Relaxed structures: Fm-3m Cs2PtCl6(111) on Pbam Pb3O4(110)

2 cells of Cs2PtCl6(111) on 2 of Pb3O4(110), with [10-1] along [001]; the film is strained by −3.5% and −4.2% in the plane and +2.5% along its normal. The learned potential PET-MAD placed the film on the substrate, for up to three pairs of terminations. DFT then relaxed up to 6 Å on each side of the interface, with the rest of the substrate held and the rest of the film rigid, and the same atoms of each slab alone.

The interface (48 Cl, 16 Cs, 64 O, 48 Pb and 8 Pt atoms), relaxed in r2SCAN+rVV10:
184
Lattice="6.878 0 0 0 12.0012 0 0 0 57.6" pbc="T T F"
O 3.436 10.559 6.595
O 6.875 10.559 6.595
Pb 1.721 3.037 6.732
Pb 5.16 3.037 6.732
Pb 1.718 9.082 6.812
Pb 5.157 9.082 6.812
O 1.721 5.42 7.09
O 5.16 5.42 7.09
O 1.72 1.005 8.06
O 5.159 1.005 8.06
O 0.003 3.388 8.189
O 3.442 3.388 8.189
Pb 0.001 5.602 8.429
Pb 3.44 5.602 8.429
Pb 3.438 11.629 8.421
Pb 6.877 11.629 8.421
O 0 7.763 8.701
O 3.439 7.763 8.701
O 1.717 10.24 8.847
O 5.156 10.24 8.847
O 1.72 5.706 9.881
O 5.159 5.706 9.881
Pb 1.72 2.165 10.209
Pb 5.159 2.165 10.209
Pb 1.719 8.104 10.256
Pb 5.158 8.104 10.256
O 0.001 0.591 10.356
O 3.44 0.591 10.356
O 0 6.723 12.155
O 3.439 6.723 12.155
Pb 1.72 11.207 12.273
Pb 5.159 11.207 12.273
Pb 1.72 5.146 12.36
Pb 5.159 5.146 12.36
O 1.72 1.618 12.654
O 5.159 1.618 12.654
O 1.72 9.086 13.665
O 5.159 9.086 13.665
O 0 11.577 13.819
O 3.439 11.577 13.819
Pb 0 1.723 14.072
Pb 3.439 1.723 14.072
Pb 0 7.724 14.072
Pb 3.439 7.724 14.072
O 0 3.872 14.324
O 3.439 3.872 14.324
O 1.72 6.362 14.479
O 5.159 6.362 14.479
O 1.72 1.829 15.489
O 5.159 1.829 15.489
Pb 1.72 10.302 15.784
Pb 5.159 10.302 15.784
Pb 1.72 4.242 15.87
Pb 5.159 4.242 15.87
O 0 8.726 15.989
O 3.439 8.726 15.989
O 0 2.861 17.761
O 3.439 2.861 17.761
Pb 1.72 7.345 17.88
Pb 5.159 7.345 17.88
Pb 1.72 1.284 17.967
Pb 5.159 1.284 17.967
O 1.72 9.757 18.261
O 5.159 9.757 18.261
O 1.72 5.224 19.272
O 5.159 5.224 19.272
O 0 7.715 19.426
O 3.439 7.715 19.426
Pb 0 3.862 19.678
Pb 3.439 3.862 19.678
Pb 0 9.863 19.678
Pb 3.439 9.863 19.678
O 0 0.009 19.931
O 3.439 0.009 19.931
O 1.72 2.5 20.085
O 5.159 2.5 20.085
O 1.72 9.968 21.096
O 5.159 9.968 21.096
Pb 1.72 6.44 21.39
Pb 5.159 6.44 21.39
Pb 1.72 0.38 21.477
Pb 5.159 0.38 21.477
O 0 4.864 21.595
O 3.439 4.864 21.595
Pb 1.718 3.545 23.418
O 3.438 10.999 23.381
O 6.874 10.999 23.381
Pb 5.156 9.433 23.529
Pb 5.157 3.453 23.551
Pb 1.717 9.42 23.585
O 1.718 5.89 23.86
O 5.157 5.864 23.881
O 1.717 1.367 24.835
O 5.156 1.348 24.932
O 0.024 3.828 25.046
O 3.412 3.828 25.046
Pb 3.447 5.984 25.32
Pb 6.866 5.984 25.32
Pb 0.01 11.983 25.303
Pb 3.424 11.982 25.303
O 3.441 8.177 25.535
O 6.871 8.177 25.535
O 1.717 10.605 25.686
O 5.156 10.605 25.67
O 1.717 6.136 26.657
O 5.156 6.148 26.698
Pb 1.716 2.624 26.804
Pb 1.717 8.476 27.047
Pb 5.156 8.632 26.967
Pb 5.155 2.414 27.076
O 0.059 1.003 27.152
O 3.373 1.003 27.152
Cs 1.713 0.036 29.691
Cs 5.15 6.007 29.84
Cl 5.151 0.189 30.059
Cl 3.486 3.029 30.071
Cl 6.816 3.029 30.073
Cl 1.712 6.212 30.054
Cl 0.041 9.03 30.108
Cl 3.382 9.029 30.11
Pt 5.15 2.077 31.419
Pt 1.711 8.083 31.444
Cl 3.499 1.128 32.759
Cl 6.799 1.128 32.762
Cl 5.149 3.978 32.781
Cl 0.062 7.128 32.787
Cl 3.357 7.127 32.789
Cl 1.71 9.988 32.797
Cs 1.71 4.09 32.98
Cs 5.149 10.102 32.992
Cs 5.147 2.089 35.861
Cs 1.708 8.089 35.861
Cl 1.706 2.202 36.029
Cl 0.071 5.043 36.022
Cl 3.346 5.04 36.025
Cl 5.145 8.202 36.029
Cl 3.51 11.044 36.022
Cl 6.785 11.04 36.025
Pt 1.707 4.096 37.392
Pt 5.146 10.097 37.392
Cl 0.07 3.15 38.76
Cl 3.342 3.144 38.76
Cl 1.71 5.987 38.762
Cl 6.781 9.145 38.76
Cl 3.509 9.15 38.76
Cl 5.149 11.987 38.762
Cs 1.705 0.097 38.927
Cs 5.144 6.097 38.927
Cs 1.708 4.089 41.867
Cs 5.147 10.09 41.867
Cl 0.071 1.043 42.028
Cl 3.346 1.039 42.031
Cl 5.145 4.202 42.034
Cl 3.51 7.044 42.028
Cl 6.785 7.04 42.031
Cl 1.706 10.203 42.034
Pt 1.707 0.096 43.398
Pt 5.146 6.096 43.398
Cl 1.71 1.986 44.768
Cl 3.509 5.15 44.765
Cl 6.781 5.144 44.766
Cl 5.149 7.987 44.768
Cl 3.342 11.145 44.766
Cl 0.07 11.15 44.765
Cs 5.144 2.097 44.932
Cs 1.705 8.098 44.932
Cs 1.706 0.102 47.838
Cs 5.145 6.103 47.838
Cl 5.144 0.215 48.082
Cl 3.5 3.06 48.065
Cl 6.785 3.059 48.072
Cl 1.705 6.215 48.082
Cl 0.061 9.06 48.065
Cl 3.345 9.06 48.072
Pt 5.141 2.118 49.438
Pt 1.702 8.118 49.438
Cl 3.494 1.17 50.795
Cl 6.784 1.169 50.8
Cl 5.137 4.024 50.787
Cl 0.055 7.17 50.795
Cl 3.345 7.17 50.8
Cl 1.698 10.024 50.787
Cs 1.7 4.124 50.947
Cs 5.139 10.125 50.947

The strained slab of Fm-3m Cs2PtCl6(111) alone (48 Cl, 16 Cs and 8 Pt atoms), relaxed in r2SCAN+rVV10:
72
Lattice="6.878 0 0 0 12.0012 0 0 0 34.56" pbc="T T F"
Cs 1.702 0.089 6.758
Cs 5.141 6.09 6.758
Cl 5.141 0.196 6.916
Cl 3.496 3.045 6.91
Cl 6.785 3.045 6.912
Cl 1.702 6.197 6.916
Cl 0.057 9.046 6.91
Cl 3.346 9.045 6.912
Pt 5.14 2.098 8.264
Pt 1.7 8.098 8.264
Cl 3.494 1.151 9.628
Cl 6.783 1.15 9.63
Cl 5.138 3.998 9.625
Cl 0.055 7.151 9.628
Cl 3.344 7.151 9.63
Cl 1.699 9.998 9.625
Cs 1.699 4.107 9.842
Cs 5.138 10.107 9.842
Cs 5.133 2.103 12.747
Cs 1.695 8.103 12.747
Cl 1.693 2.216 12.914
Cl 0.058 5.057 12.908
Cl 3.333 5.053 12.91
Cl 5.132 8.216 12.914
Cl 3.497 11.058 12.908
Cl 6.772 11.054 12.91
Pt 1.694 4.11 14.278
Pt 5.133 10.111 14.278
Cl 5.136 0 15.648
Cl 0.057 3.163 15.645
Cl 3.329 3.158 15.646
Cl 1.697 6.001 15.648
Cl 3.496 9.164 15.645
Cl 6.768 9.159 15.646
Cs 1.692 0.111 15.812
Cs 5.131 6.111 15.812
Cs 1.695 4.103 18.753
Cs 5.133 10.103 18.753
Cl 0.058 1.057 18.914
Cl 3.333 1.053 18.916
Cl 5.132 4.216 18.92
Cl 3.497 7.058 18.914
Cl 6.772 7.054 18.916
Cl 1.693 10.216 18.92
Pt 1.694 0.11 20.284
Pt 5.133 6.11 20.284
Cl 1.697 2 21.654
Cl 3.496 5.164 21.651
Cl 6.768 5.158 21.652
Cl 5.136 8.001 21.654
Cl 0.057 11.164 21.651
Cl 3.329 11.159 21.652
Cs 5.131 2.111 21.818
Cs 1.692 8.111 21.818
Cs 1.693 0.116 24.724
Cs 5.132 6.117 24.724
Cl 5.131 0.229 24.968
Cl 3.487 3.074 24.951
Cl 6.772 3.073 24.957
Cl 1.692 6.229 24.968
Cl 0.048 9.074 24.951
Cl 3.333 9.074 24.957
Pt 5.128 2.131 26.324
Pt 1.689 8.132 26.324
Cl 3.481 1.184 27.68
Cl 6.771 1.183 27.685
Cl 5.124 4.038 27.673
Cl 0.042 7.184 27.68
Cl 3.332 7.184 27.685
Cl 1.685 10.038 27.673
Cs 1.687 4.138 27.833
Cs 5.126 10.139 27.833
